Relaxed structures from a DFT study of a free-standing (10-10) film of 8 cation layers cut from α (corundum, R-3c) Al2O3; indexed on a 4.8 × 4.8 × 13.0 Å cell, 2×1 cell, bare, doped with 1 Y for Al per 123 Å² cell

They can include metastable forms, forms that only their symmetry keeps from distorting, and reference structures, such as a clean host or a free molecule. Many lattices were held, and may come from another functional. Learned potentials proposed many of the starting structures, and made any amorphous part.

A film (63 Al, 96 O and 1 Y atoms), relaxed in r2SCAN+rVV10:
160
Lattice="9.4992 0 0 0 12.9631 0 0 0 26" pbc="T T F"
O 2.345 2.622 7.009
O 7.147 9.11 7.028
O 6.386 5.782 7.696
O 3.112 12.254 7.7
Al 2.333 1.056 7.805
Al 1.279 3.765 7.776
Al 7.166 7.541 7.816
Al 8.219 10.242 7.798
O 8.936 3.433 7.915
O 1.225 5.541 7.939
O 0.559 9.912 7.933
O 8.275 12.016 7.956
O 4.091 7.481 8.143
O 0.643 0.986 8.247
O 5.408 0.989 8.153
Al 7.416 4.356 8.246
O 8.853 7.482 8.266
Al 2.081 10.834 8.253
Al 6.91 0.105 8.427
Al 2.586 6.597 8.42
Al 5.112 6.131 9.111
Al 4.384 12.606 9.121
O 3.467 5.312 9.242
O 6.317 3.372 9.288
O 3.178 9.846 9.296
O 6.038 11.794 9.271
O 3.29 1.217 9.368
Al 9.409 2.306 9.384
Al 0.042 6.239 9.387
O 6.209 7.703 9.377
Al 0.086 8.795 9.417
Al 9.459 12.719 9.389
O 7.946 1.111 9.471
Al 4.878 2.257 9.462
O 1.535 3.242 9.522
O 8.042 5.331 9.536
O 1.55 7.597 9.474
Al 4.623 8.74 9.455
O 1.452 11.806 9.543
O 7.964 9.738 9.553
Al 2.491 4.543 10.624
O 0.676 1.088 10.726
O 3.874 3.228 10.724
O 8.809 7.58 10.747
O 3.957 7.654 10.736
O 5.635 9.706 10.739
Al 7.021 11.04 10.661
O 5.547 1.176 10.753
Al 2.324 1.931 10.796
O 8.552 3.188 10.811
O 0.842 5.406 10.843
O 5.58 5.469 10.818
Al 7.167 8.424 10.816
O 0.938 9.673 10.843
O 3.918 11.936 10.814
Al 7.17 1.916 10.926
Al 7.181 4.597 10.896
Al 2.336 8.402 10.927
Al 2.306 11.068 10.903
O 8.662 11.903 10.888
O 1.707 3.233 12.028
O 6.42 3.277 12.046
Al 4.761 0.26 12.107
Al 0.089 4.081 12.083
Al 4.749 4.083 12.124
O 3.338 5.393 12.074
Al 4.755 6.721 12.074
O 7.802 9.724 12.068
O 3.074 9.753 12.054
Al 4.742 10.57 12.094
O 6.16 11.878 12.116
Al 9.484 0.215 12.171
O 8.098 5.414 12.212
Al 9.471 6.737 12.211
Al 9.424 10.554 12.181
O 1.387 11.872 12.226
O 3.118 1.087 12.253
O 1.604 7.566 12.339
O 6.394 7.568 12.287
O 7.858 1.067 12.357
O 3.991 11.886 13.327
O 0.762 5.392 13.354
O 5.479 5.399 13.388
O 0.975 1.069 13.493
Al 2.448 2.399 13.521
Al 2.395 6.221 13.466
O 3.772 7.556 13.455
O 8.739 11.876 13.456
Al 2.371 12.738 13.549
O 5.694 1.082 13.563
Al 7.133 2.391 13.583
O 4.073 3.234 13.62
O 8.803 3.205 13.602
Al 7.117 6.255 13.584
O 8.541 7.584 13.604
Al 2.284 8.88 13.61
Al 7.131 8.885 13.566
O 5.449 9.688 13.639
Al 7.09 12.704 13.576
O 0.671 9.738 13.697
O 3.187 1.046 14.825
Al 0.065 1.897 14.797
O 1.453 3.263 14.838
Al 0.019 4.529 14.766
O 1.547 7.565 14.847
Al 4.695 8.36 14.77
Al 4.679 11.047 14.758
O 7.935 1.058 14.865
O 6.237 3.256 14.935
Al 4.715 4.538 14.856
O 7.909 5.339 14.921
O 3.076 5.38 14.918
O 6.305 7.509 14.857
O 3.315 9.768 14.886
Al 0.029 11.052 14.941
O 6.291 11.797 14.925
Al 4.832 1.918 15.011
O 8.004 9.744 14.979
O 1.684 11.874 15.022
Al 9.393 8.425 15.073
O 3.915 3.22 16.126
O 3.866 7.614 16.135
O 0.866 1.139 16.216
O 8.764 3.225 16.219
Al 2.303 4.163 16.241
Al 7.246 4.24 16.177
O 0.851 5.354 16.176
Al 6.981 10.746 16.202
O 3.933 11.835 16.234
Al 2.374 0.227 16.343
O 5.675 5.261 16.289
Al 2.365 6.695 16.275
O 0.831 9.71 16.254
O 8.531 11.795 16.323
O 5.792 1.164 16.391
O 8.434 7.633 16.447
O 5.584 9.6 16.419
Al 2.469 10.633 16.352
Al 7.471 0.456 16.569
Al 6.79 6.824 16.55
Al 9.313 6.328 17.239
Al 4.951 12.863 17.267
Al 0.238 2.263 17.395
O 3.061 5.454 17.392
Al 4.508 8.576 17.428
O 7.804 5.447 17.518
O 1.791 11.921 17.528
O 6.479 12.008 17.59
O 1.805 3.084 17.74
O 1.219 7.309 17.719
O 3.582 0.951 17.754
O 2.992 9.471 17.788
Al 3.65 2.731 17.878
Al 4.736 5.405 17.858
O 8.494 1.119 17.975
O 5.527 7.158 17.983
Al 1.202 9.042 17.952
Y 9.396 11.88 18.371
O 4.74 3.841 18.658
O 0.171 9.921 18.991

A film (63 Al, 96 O and 1 Y atoms), relaxed in r2SCAN+rVV10:
160
Lattice="9.4992 0 0 0 12.9631 0 0 0 25.9" pbc="T T F"
O 2.342 2.624 7.006
O 7.153 9.119 7.031
O 6.387 5.791 7.689
O 3.113 12.257 7.705
Al 2.332 1.06 7.807
Al 1.276 3.767 7.774
Al 7.17 7.547 7.814
Al 8.226 10.246 7.805
O 8.934 3.431 7.908
O 1.223 5.545 7.941
O 0.565 9.916 7.941
O 8.28 12.019 7.965
O 4.091 7.486 8.149
O 5.412 0.99 8.156
Al 7.415 4.361 8.231
O 0.644 0.988 8.255
O 8.857 7.488 8.264
Al 2.086 10.838 8.262
Al 6.913 0.106 8.434
Al 2.587 6.6 8.423
Al 5.114 6.132 9.111
Al 4.388 12.609 9.125
O 3.465 5.316 9.245
O 6.313 3.383 9.277
O 3.184 9.854 9.308
O 6.042 11.796 9.28
O 3.292 1.219 9.369
Al 9.405 2.312 9.387
Al 0.041 6.242 9.387
O 6.212 7.71 9.374
Al 0.094 8.796 9.419
Al 9.464 12.723 9.401
O 7.946 1.11 9.482
Al 4.881 2.262 9.465
O 1.53 3.247 9.519
O 8.046 5.328 9.523
O 1.557 7.602 9.481
Al 4.627 8.743 9.462
O 7.972 9.743 9.561
O 1.456 11.806 9.556
Al 2.484 4.547 10.626
O 0.675 1.088 10.732
O 3.869 3.23 10.722
O 8.82 7.582 10.742
O 3.961 7.662 10.746
O 5.643 9.709 10.747
Al 7.024 11.043 10.672
O 5.547 1.176 10.756
Al 2.322 1.935 10.791
O 8.548 3.186 10.814
O 5.58 5.47 10.812
Al 7.177 8.427 10.812
O 3.924 11.939 10.822
Al 7.173 1.908 10.945
Al 7.177 4.584 10.873
O 0.843 5.418 10.852
Al 2.341 8.401 10.941
O 0.948 9.67 10.855
Al 2.316 11.07 10.913
O 8.666 11.905 10.901
O 1.694 3.236 12.015
O 6.412 3.275 12.039
Al 4.758 0.254 12.105
Al 0.077 4.082 12.114
Al 4.741 4.086 12.127
O 3.331 5.401 12.075
Al 4.75 6.728 12.085
O 7.81 9.728 12.078
O 3.085 9.755 12.071
Al 4.756 10.563 12.108
O 6.164 11.876 12.131
Al 9.484 0.224 12.183
O 8.104 5.41 12.182
Al 9.497 6.726 12.199
Al 9.433 10.551 12.175
O 1.386 11.867 12.239
O 3.108 1.082 12.255
O 6.4 7.57 12.261
O 7.855 1.067 12.381
O 1.626 7.564 12.362
O 3.993 11.884 13.337
O 0.743 5.392 13.389
O 5.474 5.411 13.367
O 0.96 1.069 13.512
Al 2.427 2.411 13.502
Al 2.395 6.204 13.479
Al 7.12 6.255 13.495
O 3.797 7.565 13.498
O 8.736 11.874 13.47
O 5.683 1.059 13.567
Al 7.118 2.421 13.598
O 4.046 3.236 13.6
O 8.78 3.213 13.602
O 8.568 7.607 13.559
Al 2.335 8.869 13.633
Al 7.141 8.881 13.578
Al 2.369 12.745 13.561
Al 7.09 12.718 13.6
O 0.699 9.729 13.723
O 5.469 9.695 13.669
O 3.171 1.035 14.835
Al 0.063 1.925 14.833
O 1.481 3.248 14.813
Al 9.405 4.534 14.84
O 6.362 7.52 14.805
Al 4.702 11.059 14.754
O 7.929 1.033 14.91
Al 4.788 1.945 14.944
O 6.158 3.249 14.887
Al 4.775 4.576 14.881
O 3.101 5.389 14.926
O 7.852 5.413 14.898
O 1.588 7.605 14.896
Al 4.744 8.344 14.857
O 3.351 9.764 14.926
Al 0.039 11.045 14.889
Al 9.414 8.384 15.035
O 8.046 9.754 15.022
O 6.328 11.786 14.966
O 1.686 11.865 15.028
O 3.924 3.218 16.103
O 8.925 3.252 16.132
Al 2.294 4.15 16.189
O 0.875 5.378 16.173
Al 7.117 6.442 16.169
O 3.912 7.587 16.214
O 3.954 11.854 16.235
O 0.815 1.081 16.268
Al 2.41 6.654 16.288
Al 6.956 10.713 16.272
Al 2.354 0.23 16.358
O 5.798 1.273 16.438
O 5.621 5.384 16.356
O 8.558 7.553 16.39
O 0.856 9.797 16.378
Al 2.566 10.62 16.381
O 5.607 9.538 16.498
O 8.596 11.752 16.471
Al 7.489 0.423 16.638
Y 6.87 3.483 17.05
Al 9.392 6.311 17.33
Al 4.944 12.915 17.258
Al 0.264 2.285 17.386
O 3.032 5.352 17.409
O 1.798 11.917 17.536
O 6.452 12.055 17.548
O 7.891 5.468 17.644
Al 4.538 8.504 17.574
O 3.57 0.974 17.743
O 1.827 3.073 17.74
Al 0.26 11.168 17.687
Al 3.638 2.758 17.839
O 1.306 7.26 17.813
O 3.045 9.492 17.822
O 8.187 1.584 17.858
Al 4.676 5.553 17.925
Al 1.354 8.953 18.072
O 4.949 3.799 18.476
O 5.089 7.154 18.517
O 0.222 9.962 18.894

A film (63 Al, 96 O and 1 Y atoms), relaxed in r2SCAN+rVV10:
160
Lattice="9.4992 0 0 0 12.9631 0 0 0 25.7" pbc="T T F"
O 2.342 2.645 7.005
O 7.149 9.133 7.014
O 6.382 5.799 7.689
O 3.115 12.282 7.69
Al 2.332 1.08 7.803
Al 1.272 3.781 7.775
Al 7.163 7.561 7.8
Al 8.222 10.265 7.784
O 8.929 3.447 7.914
O 1.217 5.557 7.935
O 0.563 9.933 7.915
O 8.278 12.041 7.948
O 4.087 7.496 8.135
O 0.643 1.012 8.248
O 5.412 1.016 8.156
Al 7.411 4.376 8.236
O 8.851 7.496 8.248
Al 2.084 10.857 8.237
Al 6.914 0.128 8.426
Al 2.582 6.61 8.41
Al 5.106 6.15 9.111
Al 4.387 12.627 9.113
O 3.458 5.331 9.245
O 6.316 3.397 9.293
O 3.185 9.874 9.279
O 6.042 11.816 9.265
O 3.291 1.24 9.365
Al 9.405 2.328 9.392
Al 0.034 6.258 9.381
O 6.207 7.723 9.36
Al 0.091 8.812 9.395
Al 4.623 8.76 9.445
Al 9.463 12.74 9.386
O 7.945 1.13 9.478
Al 4.877 2.28 9.468
O 1.527 3.268 9.525
O 8.04 5.341 9.529
O 1.551 7.614 9.462
O 7.97 9.756 9.536
O 1.456 11.825 9.531
Al 2.476 4.571 10.631
O 0.676 1.107 10.725
O 3.861 3.25 10.727
O 8.814 7.593 10.726
O 3.957 7.675 10.728
O 5.639 9.725 10.726
Al 7.026 11.055 10.653
O 5.547 1.196 10.758
Al 2.322 1.955 10.792
O 8.548 3.199 10.831
O 5.57 5.481 10.814
Al 7.173 8.44 10.794
O 0.948 9.687 10.822
O 3.926 11.957 10.805
Al 7.172 1.924 10.942
Al 7.166 4.594 10.874
O 0.831 5.433 10.855
Al 2.334 8.413 10.921
Al 2.319 11.083 10.885
O 8.665 11.922 10.88
O 1.681 3.256 12.029
O 6.406 3.288 12.048
O 7.807 9.737 12.046
O 3.086 9.77 12.041
Al 4.764 0.266 12.099
Al 0.068 4.102 12.122
Al 4.733 4.109 12.124
O 3.319 5.422 12.084
Al 4.738 6.751 12.082
Al 4.757 10.577 12.093
O 6.174 11.896 12.114
Al 9.491 0.235 12.174
O 3.117 1.106 12.246
O 8.094 5.407 12.193
Al 9.491 6.743 12.185
O 6.396 7.578 12.245
Al 9.432 10.565 12.151
O 1.395 11.894 12.203
O 1.623 7.572 12.335
O 7.864 1.089 12.379
O 4.011 11.904 13.318
O 0.728 5.405 13.39
O 5.462 5.426 13.37
O 8.758 11.879 13.445
O 0.971 1.105 13.495
Al 2.402 2.436 13.519
Al 2.375 6.242 13.502
Al 7.115 6.258 13.504
O 3.794 7.582 13.491
O 8.555 7.591 13.549
Al 7.132 8.885 13.543
Al 2.382 12.76 13.514
O 5.7 1.079 13.578
Al 7.117 2.422 13.599
O 4.022 3.27 13.606
Al 2.333 8.891 13.601
O 0.696 9.73 13.647
O 5.469 9.712 13.64
Al 7.112 12.711 13.583
O 8.765 3.235 13.683
Al 4.714 11.066 14.747
O 3.22 1.07 14.797
Al 9.418 4.58 14.841
O 6.337 7.524 14.782
O 1.573 7.563 14.838
O 7.955 1.023 14.897
Al 0.065 1.92 14.851
Al 4.79 1.995 14.911
O 1.423 3.3 14.864
O 6.139 3.272 14.876
Al 4.721 4.62 14.866
Al 4.729 8.38 14.859
O 8.017 9.737 14.949
O 3.35 9.787 14.886
Al 0.072 11.024 14.894
O 3.055 5.401 14.955
O 7.824 5.389 14.952
Al 9.428 8.42 15.007
O 6.335 11.809 14.959
O 1.728 11.867 14.962
O 0.979 1.109 16.143
O 3.934 3.245 16.116
O 0.798 5.371 16.243
Al 7.078 6.522 16.162
O 3.862 7.622 16.204
O 0.859 9.726 16.157
Al 6.998 10.668 16.225
O 3.97 11.898 16.21
Al 2.47 0.22 16.291
Al 2.264 4.178 16.254
O 5.563 5.453 16.341
Al 2.346 6.728 16.316
O 8.52 7.601 16.348
Al 2.491 10.655 16.307
O 8.614 11.726 16.334
O 8.836 3.027 16.431
O 5.56 9.554 16.431
Al 7.562 0.309 16.576
O 5.975 1.326 16.582
Y 6.793 3.653 16.989
Al 5.027 12.91 17.248
O 2.961 5.419 17.445
Al 9.335 6.403 17.35
Al 0.416 2.052 17.462
O 1.775 11.982 17.453
O 6.494 11.984 17.518
Al 4.426 8.59 17.557
O 3.662 0.98 17.725
O 7.812 5.585 17.664
Al 3.688 2.756 17.849
O 1.882 3.027 17.792
O 1.203 7.441 17.786
O 2.932 9.58 17.766
Al 4.616 5.645 17.928
Al 1.129 9.213 17.913
Al 0.089 11.884 17.893
O 8.822 0.682 18.023
O 4.942 3.879 18.47
O 5.011 7.249 18.509
O 0.056 10.334 18.695

A film (63 Al, 96 O and 1 Y atoms), relaxed in r2SCAN+rVV10:
160
Lattice="9.4992 0 0 0 12.9631 0 0 0 25.8" pbc="T T F"
O 2.341 2.631 6.995
O 7.147 9.117 6.998
O 6.385 5.779 7.682
O 3.111 12.269 7.679
Al 2.33 1.068 7.794
Al 1.273 3.765 7.767
Al 7.162 7.545 7.783
Al 8.215 10.254 7.769
O 8.93 3.437 7.913
O 1.219 5.539 7.921
O 0.555 9.919 7.897
O 8.269 12.03 7.934
O 5.406 1.008 8.146
O 4.088 7.475 8.112
O 0.638 1.002 8.233
Al 7.411 4.36 8.244
O 8.848 7.477 8.234
Al 2.078 10.842 8.22
Al 6.908 0.122 8.415
Al 2.585 6.59 8.394
Al 5.11 6.133 9.097
Al 4.382 12.619 9.099
O 3.465 5.312 9.23
O 6.314 3.381 9.293
O 6.205 7.71 9.34
O 3.175 9.85 9.259
O 6.037 11.808 9.253
O 3.287 1.229 9.358
Al 9.404 2.314 9.382
Al 0.036 6.241 9.367
O 1.549 7.598 9.439
Al 4.62 8.742 9.42
Al 0.086 8.797 9.376
Al 9.454 12.729 9.367
O 7.941 1.12 9.468
Al 4.874 2.271 9.465
O 1.532 3.25 9.518
O 8.037 5.333 9.536
O 7.965 9.743 9.52
O 1.445 11.813 9.509
Al 2.493 4.552 10.62
Al 7.018 11.045 10.637
O 0.67 1.095 10.711
O 3.87 3.235 10.733
O 8.814 7.583 10.713
O 3.957 7.654 10.703
O 5.631 9.716 10.7
O 5.545 1.186 10.751
Al 2.317 1.943 10.788
O 8.546 3.19 10.818
O 0.838 5.412 10.831
O 5.576 5.47 10.811
Al 7.17 8.424 10.775
O 0.941 9.677 10.8
O 3.914 11.941 10.783
Al 7.167 1.92 10.936
Al 7.171 4.598 10.895
Al 2.334 8.4 10.889
Al 2.3 11.075 10.866
O 8.655 11.909 10.862
O 1.697 3.241 12.028
Al 4.77 6.72 12.042
O 7.799 9.727 12.03
O 3.074 9.76 12.019
Al 4.738 10.584 12.042
Al 4.762 0.278 12.099
O 6.41 3.278 12.059
Al 0.08 4.085 12.082
O 3.342 5.394 12.071
Al 9.42 10.557 12.13
O 6.156 11.886 12.104
Al 9.47 0.221 12.154
O 3.113 1.101 12.238
Al 4.739 4.084 12.161
O 8.099 5.404 12.216
Al 9.477 6.735 12.175
O 6.403 7.568 12.214
O 1.377 11.881 12.185
O 1.61 7.564 12.304
O 7.85 1.073 12.367
O 0.764 5.4 13.341
O 3.974 11.909 13.274
O 5.481 5.402 13.417
O 3.772 7.556 13.407
O 8.735 11.863 13.429
O 0.958 1.085 13.469
Al 2.438 2.413 13.528
Al 2.406 6.22 13.465
Al 7.119 8.883 13.524
Al 2.353 12.76 13.501
O 5.688 1.071 13.584
Al 7.103 2.401 13.612
O 4.063 3.238 13.649
O 8.773 3.218 13.641
Al 7.122 6.252 13.597
O 8.56 7.568 13.571
Al 2.298 8.882 13.552
O 0.677 9.721 13.625
O 5.435 9.722 13.608
Al 7.091 12.692 13.591
O 6.292 7.595 14.683
Al 4.664 8.355 14.701
Al 4.664 11.101 14.676
O 3.192 1.041 14.801
Al 0.037 1.9 14.789
O 1.416 3.278 14.837
Al 0.005 4.572 14.75
O 1.623 7.564 14.811
O 7.926 1.014 14.874
Al 4.735 4.529 14.94
O 3.105 5.393 14.932
O 3.36 9.755 14.87
Al 0.032 11.02 14.884
O 1.697 11.866 14.946
Al 4.83 1.925 15.045
O 6.224 3.272 14.975
O 7.886 5.344 14.986
Al 9.451 8.418 14.992
O 7.997 9.716 14.956
O 6.304 11.733 14.955
O 0.883 1.143 16.139
O 0.855 5.351 16.149
O 0.865 9.731 16.108
O 3.873 3.178 16.162
O 3.986 7.609 16.168
O 3.944 11.798 16.204
Al 2.377 0.241 16.292
Al 2.263 4.126 16.262
Al 7.264 4.28 16.316
Al 2.427 6.692 16.261
Al 2.458 10.656 16.295
Al 6.993 10.67 16.291
O 8.564 11.735 16.31
O 5.809 1.151 16.413
O 8.672 3.105 16.383
O 8.699 7.693 16.446
O 5.618 5.157 16.51
Al 7.465 0.347 16.573
Y 6.661 7.151 16.806
O 5.789 9.374 16.815
Al 9.425 6.325 17.279
Al 4.944 12.838 17.255
Al 0.249 2.111 17.437
O 2.964 5.404 17.396
O 1.709 11.967 17.427
O 6.454 11.98 17.545
Al 4.33 8.558 17.624
O 3.559 0.898 17.718
O 7.957 5.441 17.659
O 1.762 3.014 17.757
O 1.298 7.382 17.761
Al 1.044 9.148 17.838
O 2.877 9.549 17.752
Al 3.575 2.666 17.918
Al 0.02 11.884 17.867
O 8.734 0.687 17.99
Al 4.557 5.349 18.067
O 5.017 7.097 18.446
O 9.472 10.289 18.608
O 4.564 3.766 18.805

A film (63 Al, 96 O and 1 Y atoms), relaxed in r2SCAN+rVV10:
160
Lattice="9.4992 0 0 0 12.9631 0 0 0 25.7" pbc="T T F"
O 7.148 9.124 6.983
O 2.337 2.645 7.076
O 6.425 5.865 7.622
O 3.097 12.275 7.698
Al 2.323 1.057 7.819
O 8.941 3.45 7.836
Al 1.278 3.817 7.806
Al 7.175 7.572 7.791
Al 8.229 10.221 7.765
O 1.224 5.589 7.925
O 0.568 9.947 7.929
O 8.259 11.991 7.888
O 5.383 0.942 8.117
O 4.101 7.516 8.13
Al 7.409 4.397 8.17
O 0.626 0.959 8.25
O 8.862 7.533 8.255
Al 2.083 10.862 8.258
Al 6.875 0.047 8.366
Al 2.589 6.645 8.407
O 6.13 3.488 8.984
Al 5.139 6.127 9.045
Al 4.385 12.607 9.134
O 3.479 5.343 9.192
Al 9.334 2.269 9.258
O 3.194 9.895 9.296
O 6.029 11.767 9.266
Al 9.398 12.66 9.333
O 7.919 1 9.439
O 3.282 1.227 9.367
Al 4.873 2.291 9.36
Al 0.049 6.282 9.371
O 1.567 7.665 9.446
O 6.216 7.725 9.363
Al 0.095 8.825 9.416
O 8.042 5.359 9.493
Al 4.624 8.753 9.458
O 7.971 9.759 9.538
O 1.459 3.287 9.584
O 1.445 11.847 9.555
O 8.235 3.135 10.465
Al 2.578 4.606 10.603
O 5.512 1.175 10.71
O 3.947 3.26 10.658
O 8.821 7.59 10.742
O 3.951 7.678 10.74
Al 7.022 11.033 10.663
O 0.65 1.259 10.811
Al 2.409 1.946 10.819
O 0.937 5.509 10.794
O 5.57 5.503 10.787
Al 7.171 8.418 10.813
O 0.946 9.698 10.838
O 5.641 9.712 10.751
O 3.93 11.942 10.824
Al 7.126 1.814 10.928
Al 7.132 4.65 10.852
Al 2.331 8.407 10.941
Al 2.319 11.076 10.897
O 8.671 11.918 10.887
Y 0.091 3.728 11.981
Al 4.783 0.242 12.118
O 2.071 3.242 12.085
O 6.425 3.267 12.057
O 3.381 5.419 12.087
Al 4.762 6.737 12.071
O 7.809 9.729 12.057
O 3.075 9.767 12.058
Al 4.749 10.56 12.112
O 6.187 11.901 12.123
Al 0.01 0.221 12.179
Al 4.751 4.067 12.157
O 8.038 5.446 12.196
Al 9.487 6.702 12.2
Al 9.43 10.556 12.17
O 1.399 11.903 12.214
O 3.158 1.05 12.28
O 6.389 7.584 12.291
O 7.9 1.124 12.386
O 1.612 7.579 12.354
O 4.023 11.876 13.346
O 0.775 5.447 13.398
O 5.49 5.389 13.412
O 8.757 11.879 13.447
O 0.981 1.132 13.506
Al 2.413 6.232 13.498
O 3.781 7.562 13.474
Al 2.399 12.737 13.538
O 5.719 1.072 13.602
Al 2.526 2.384 13.62
Al 7.119 6.24 13.616
O 8.537 7.566 13.607
Al 2.289 8.88 13.614
Al 7.132 8.873 13.554
O 5.46 9.684 13.644
Al 7.115 12.694 13.63
Al 7.079 2.387 13.653
O 4.134 3.223 13.687
O 0.676 9.736 13.664
O 8.695 3.175 13.895
O 3.224 1.052 14.847
Al 0.046 4.609 14.786
Al 4.702 8.359 14.798
Al 4.707 11.029 14.781
O 7.953 0.963 14.934
Al 0.048 1.875 14.886
O 1.428 3.293 14.889
Al 4.724 4.545 14.904
O 6.299 7.49 14.873
O 1.544 7.566 14.869
O 3.322 9.772 14.882
Al 0.051 11.022 14.913
O 6.233 3.245 15.024
O 7.909 5.327 15.001
O 3.073 5.376 14.961
O 8.006 9.729 14.962
O 6.324 11.765 14.955
O 1.694 11.883 14.983
Al 4.867 1.922 15.101
Al 9.384 8.406 15.066
O 0.935 1.157 16.221
O 3.899 3.212 16.184
O 3.842 7.624 16.157
O 0.843 9.714 16.179
Al 7.001 10.687 16.239
O 3.927 11.843 16.237
Al 2.42 0.229 16.347
Al 2.285 4.161 16.321
Al 7.267 4.209 16.294
O 5.671 5.256 16.344
O 0.823 5.361 16.257
Al 2.341 6.721 16.319
Al 2.467 10.642 16.318
O 5.554 9.583 16.396
O 8.586 11.716 16.357
O 5.839 1.146 16.469
O 8.417 7.654 16.459
Al 7.498 0.335 16.633
O 8.647 3.061 16.561
Al 6.776 6.819 16.578
Al 9.29 6.375 17.304
Al 4.962 12.831 17.299
O 3.028 5.482 17.447
Al 4.467 8.595 17.45
Al 0.294 2.104 17.534
O 1.737 11.948 17.468
O 7.785 5.499 17.585
O 6.463 11.943 17.564
O 3.601 0.93 17.774
O 1.82 3.043 17.82
O 1.161 7.415 17.775
O 2.948 9.517 17.782
Al 3.654 2.711 17.939
Al 4.714 5.42 17.901
Al 1.108 9.186 17.929
Al 0.05 11.871 17.921
O 5.494 7.181 18.006
O 8.779 0.651 18.057
O 4.729 3.851 18.694
O 0.043 10.309 18.717

A film (63 Al, 96 O and 1 Y atoms), relaxed in r2SCAN+rVV10:
160
Lattice="9.4992 0 0 0 12.9631 0 0 0 25.7" pbc="T T F"
O 2.358 2.632 6.998
O 7.168 9.142 6.991
O 6.414 5.844 7.629
O 3.121 12.267 7.688
Al 2.345 1.064 7.793
Al 1.283 3.774 7.751
Al 7.179 7.577 7.777
Al 8.235 10.26 7.78
O 8.946 3.443 7.873
O 1.229 5.554 7.915
O 0.572 9.925 7.914
O 8.289 12.029 7.933
O 5.409 0.976 8.127
O 4.092 7.501 8.112
O 0.653 0.998 8.235
Al 7.416 4.382 8.154
O 8.861 7.503 8.246
Al 2.092 10.852 8.233
Al 6.912 0.101 8.397
Al 2.589 6.616 8.391
Al 5.127 6.148 9.048
O 6.247 3.436 9.094
Al 4.402 12.625 9.128
O 3.473 5.335 9.211
O 6.214 7.734 9.338
O 3.18 9.859 9.281
O 6.051 11.79 9.257
O 7.947 1.121 9.436
O 3.297 1.228 9.355
Al 4.89 2.28 9.416
Al 9.411 2.319 9.358
Al 0.051 6.251 9.355
Al 0.093 8.808 9.392
Al 4.628 8.759 9.433
Al 9.469 12.727 9.372
O 1.527 3.262 9.507
O 8.057 5.328 9.473
O 1.551 7.601 9.457
O 7.974 9.741 9.535
O 1.46 11.815 9.528
Al 2.503 4.553 10.576
O 0.687 1.1 10.718
O 5.542 1.152 10.712
O 3.859 3.243 10.684
O 8.805 7.56 10.737
O 3.952 7.682 10.712
O 5.644 9.707 10.735
Al 7.022 11.049 10.654
Al 2.344 1.936 10.792
O 8.548 3.185 10.797
Al 7.168 4.634 10.811
O 0.85 5.411 10.825
O 5.587 5.551 10.77
Al 7.171 8.425 10.795
O 0.942 9.675 10.818
O 3.926 11.936 10.808
Al 7.182 1.862 10.907
Al 2.334 8.416 10.907
Al 2.317 11.074 10.882
O 8.671 11.897 10.863
O 6.29 3.315 11.722
O 1.767 3.248 12.025
Al 0.151 4.078 12.036
Al 4.763 6.752 12.02
O 3.078 9.756 12.042
Al 4.781 0.262 12.122
Al 4.69 4.1 12.097
O 3.361 5.412 12.066
O 7.811 9.705 12.052
Al 4.75 10.575 12.089
Al 9.423 10.56 12.147
O 6.168 11.882 12.118
Al 9.494 0.217 12.162
O 8.092 5.345 12.217
Al 9.486 6.728 12.197
O 1.394 11.872 12.203
O 7.87 1.04 12.331
O 3.143 1.095 12.257
O 6.403 7.55 12.289
O 1.622 7.572 12.325
O 0.799 5.425 13.335
O 3.996 11.869 13.325
O 5.549 5.263 13.433
O 8.746 11.871 13.439
O 1.019 1.057 13.493
Al 2.427 6.24 13.481
O 3.806 7.538 13.454
Al 7.125 8.869 13.541
Al 2.386 12.726 13.529
O 5.641 1.033 13.636
Al 2.48 2.403 13.553
Y 7.061 2.822 13.645
O 9.104 3.198 13.595
Al 7.122 6.222 13.625
O 8.537 7.523 13.611
Al 2.291 8.889 13.585
O 0.665 9.716 13.648
O 5.457 9.676 13.634
Al 7.11 12.763 13.608
O 4.118 3.236 13.66
Al 0.119 4.554 14.742
O 3.198 1.033 14.849
Al 0.123 1.839 14.821
O 1.546 7.556 14.835
Al 4.702 8.358 14.793
Al 4.709 11.047 14.751
O 1.491 3.276 14.939
O 7.887 5.103 14.895
O 6.298 7.464 14.861
O 8 9.71 14.946
O 3.325 9.761 14.865
Al 0.035 11.021 14.887
O 6.336 11.767 14.944
O 8.009 0.991 14.951
Al 4.668 4.533 14.986
O 3.06 5.397 14.966
Al 9.388 8.41 15.046
O 1.688 11.856 14.979
Al 4.81 1.854 15.164
O 6.041 3.269 15.396
O 0.936 1.153 16.22
O 3.804 3.202 16.233
O 0.799 5.369 16.227
O 3.838 7.628 16.158
O 0.832 9.696 16.163
Al 6.995 10.67 16.224
O 3.924 11.816 16.234
Al 2.411 0.218 16.347
Al 2.337 6.718 16.291
Al 2.451 10.636 16.29
O 8.58 11.697 16.343
Al 2.24 4.146 16.386
Al 7.238 4.255 16.398
O 5.635 5.369 16.387
O 8.39 7.63 16.415
O 5.57 9.536 16.393
O 5.823 1.065 16.48
O 8.651 3.104 16.515
Al 7.49 0.305 16.6
Al 6.705 6.902 16.636
Al 9.281 6.388 17.281
Al 4.954 12.775 17.33
Al 0.257 2.099 17.508
O 2.983 5.498 17.463
Al 4.436 8.613 17.457
O 1.722 11.936 17.461
O 7.769 5.54 17.598
O 6.459 11.882 17.573
O 3.598 0.909 17.79
O 1.141 7.425 17.753
O 2.927 9.528 17.776
O 1.766 3.037 17.876
Al 4.665 5.447 17.934
Al 1.095 9.194 17.917
Al 0.032 11.868 17.908
O 8.749 0.647 18.033
Al 3.615 2.695 17.975
O 5.449 7.227 18.075
O 4.688 3.866 18.709
O 0.022 10.306 18.705
